Relaxed surfaces of Ba2PF (R-3m)

Miller indices refer to the conventional cell with roughly a = 4.5 Å, c = 19.5 Å. A slab's termination, or an adsorbate's site, needn't be the most stable one. Unless it was free, the lattice is the bulk crystal's, which may come from another functional.

A (0001) slab (8 Ba, 4 F and 4 P atoms), relaxed in r2SCAN+rVV10 with the first 6 atoms held:
16
Lattice="4.5223 0 0 0 7.8328 0 0 0 28.5115" pbc="T T F"
Ba 0 0 12.794
Ba 2.261 3.916 12.794
F 0 2.611 14.256
F 2.261 6.527 14.256
Ba 2.261 1.305 15.718
Ba 0 5.222 15.718
F 0 0.071 8.3
Ba 2.261 6.715 9.27
Ba 0 2.436 9.413
P 0 5.191 11.019
P 2.261 1.324 11.15
P 0 7.815 17.362
P 2.261 3.947 17.493
Ba 2.261 6.703 19.098
Ba 0 2.423 19.241
F 2.261 1.234 20.212

A (10-14) slab (10 Ba, 5 F and 5 P atoms), relaxed in r2SCAN+rVV10:
20
Lattice="4.5223 0 0 0 8.2258 0 0 0 28.0654" pbc="T T F"
P 2.261 0.715 7.87
Ba 0 2.85 7.881
Ba 0 6.881 7.88
F 2.261 4.975 8.139
F 0 6.935 10.484
Ba 2.261 5.19 10.857
Ba 2.261 0.842 10.968
P 0 2.951 10.998
F 2.261 1.627 14.033
Ba 0 3.518 14.016
P 2.261 5.74 14.033
Ba 0 7.961 14.05
P 0 0.302 17.067
Ba 2.261 2.411 17.097
Ba 2.261 6.289 17.208
F 0 4.545 17.581
F 2.261 6.504 19.926
Ba 0 0.403 20.184
P 2.261 2.539 20.195
Ba 0 4.598 20.186

A (10-17) slab (28 Ba, 14 F and 14 P atoms), relaxed in r2SCAN+rVV10 with the first 26 atoms held:
56
Lattice="9.0445 0 0 -2.2611 11.1312 0 0 0 31.4535" pbc="T T F"
F 2.261 0.743 12.372
F 6.783 0.743 12.372
Ba 2.261 9.967 12.827
Ba 6.783 9.967 12.827
P 0 7.916 13.491
P 4.522 7.916 13.491
Ba 2.261 5.865 14.154
Ba 6.783 5.865 14.154
F 0 3.958 14.609
F 4.522 3.958 14.609
Ba 2.261 2.051 15.063
Ba 6.783 2.051 15.063
P 0 0 15.727
P 4.522 0 15.727
Ba 0 9.08 16.39
Ba 4.522 9.08 16.39
F 2.261 7.173 16.845
F 6.783 7.173 16.845
Ba 0 5.267 17.3
Ba 4.522 5.267 17.3
P 2.261 3.215 17.963
P 6.783 3.215 17.963
Ba 0 1.164 18.626
Ba 4.522 1.164 18.626
F 0 10.388 19.081
F 4.522 10.388 19.081
F -0.009 5.229 8.226
Ba 2.078 3.59 8.363
Ba 6.988 3.561 8.373
P 4.505 1.602 8.988
P 0.039 1.45 9.121
Ba 0.105 10.771 9.771
Ba 4.49 10.757 9.75
F 6.44 8.879 10.291
F 2.388 8.996 10.252
Ba -0.004 6.716 10.464
Ba 4.541 6.909 10.661
P 2.263 4.745 11.246
P 6.773 4.733 11.246
Ba 4.518 2.73 11.886
Ba 0.006 2.702 11.986
Ba 2.256 8.429 19.468
Ba 6.788 8.401 19.567
P -0.002 6.386 20.207
P 4.532 6.398 20.208
Ba 6.765 4.222 20.792
Ba 2.265 4.415 20.989
F -0.127 2.135 21.202
F 4.866 2.252 21.162
Ba 2.156 0.36 21.683
Ba 6.816 0.374 21.703
P 2.222 9.682 22.332
P 6.801 9.529 22.465
Ba 0.183 7.541 23.09
Ba 4.318 7.57 23.08
F 2.27 5.902 23.228

A (01-12) slab (10 Ba, 5 F and 5 P atoms), relaxed in r2SCAN+rVV10 with the first 10 atoms held:
20
Lattice="4.5223 0 0 0 6.8712 0 0 0 34.0097" pbc="T T F"
F 2.261 0.459 13.382
P 0 3.895 13.382
Ba 0 1.315 15.145
Ba 2.261 4.986 15.242
P 2.261 2.407 17.005
F 0 5.842 17.005
Ba 2.261 6.698 18.768
Ba 0 3.498 18.864
P 0 0.918 20.627
F 2.261 4.354 20.627
Ba 0 3.169 8.269
P 2.261 4.823 9.346
F 0 1.718 10.322
Ba 0 6.095 11.199
Ba 2.261 2.531 11.727
Ba 2.261 2.283 22.282
Ba 0 5.589 22.811
F 0 3.095 23.688
P 2.261 6.862 24.664
Ba 0 1.645 25.741

A (0001) slab (12 Ba, 6 F and 6 P atoms), relaxed in r2SCAN+rVV10 with the first 10 atoms held:
24
Lattice="4.5223 0 0 0 7.8328 0 0 0 34.8673" pbc="T T F"
F 0 2.611 14.256
F 2.261 6.527 14.256
Ba 2.261 1.305 15.718
Ba 0 5.222 15.718
P 0 0 17.434
P 2.261 3.916 17.434
Ba 0 2.611 19.15
Ba 2.261 6.527 19.15
F 2.261 1.305 20.612
F 0 5.222 20.612
F 0 0.095 8.279
Ba 2.261 6.749 9.244
Ba 0 2.422 9.44
P 0 5.22 10.967
P 2.261 1.314 11.19
Ba 2.261 3.995 12.738
Ba 0 7.772 12.833
Ba 0 0.061 22.035
Ba 2.261 3.838 22.129
P 2.261 6.519 23.678
P 0 2.613 23.9
Ba 0 5.411 25.427
Ba 2.261 1.084 25.623
F 0 7.738 26.588
